Relaxed crystal structures

PrNi2Sn2 (I4/mmm), relaxed in r2SCAN+rVV10:
{"group": "I4/mmm", "cell": {"a": 4.408, "c": 10.369}, "sites": [["Pr", "2a", 0, 0, 0], ["Ni", "4d", 0, 0.5, 0.25], ["Sn", "4e", 0, 0, 0.362]]}

Ga2SnBi2 (I4/mmm), relaxed in r2SCAN+rVV10:
{"group": "I4/mmm", "cell": {"a": 3.86, "c": 17.281}, "sites": [["Ga", "4d", 0, 0.5, 0.25], ["Sn", "2a", 0, 0, 0], ["Bi", "4e", 0, 0, 0.3949]]}

RbPb2Sn2 (I4/mmm), relaxed in r2SCAN+rVV10:
{"group": "I4/mmm", "cell": {"a": 5.57, "c": 11.179}, "sites": [["Rb", "2a", 0, 0, 0], ["Pb", "4d", 0, 0.5, 0.25], ["Sn", "4e", 0, 0, 0.3718]]}

RbTl2Sn2 (I4/mmm), relaxed in r2SCAN+rVV10:
{"group": "I4/mmm", "cell": {"a": 5.374, "c": 11.492}, "sites": [["Rb", "2a", 0, 0, 0], ["Tl", "4d", 0, 0.5, 0.25], ["Sn", "4e", 0, 0, 0.376]]}

PrCu2Sn2 (I4/mmm), relaxed in r2SCAN+rVV10:
{"group": "I4/mmm", "cell": {"a": 4.389, "c": 10.909}, "sites": [["Pr", "2a", 0, 0, 0], ["Cu", "4d", 0, 0.5, 0.25], ["Sn", "4e", 0, 0, 0.3712]]}

PrAg2Sn2 (I4/mmm), relaxed in r2SCAN+rVV10:
{"group": "I4/mmm", "cell": {"a": 4.488, "c": 11.828}, "sites": [["Pr", "2a", 0, 0, 0], ["Ag", "4d", 0, 0.5, 0.25], ["Sn", "4e", 0, 0, 0.3835]]}
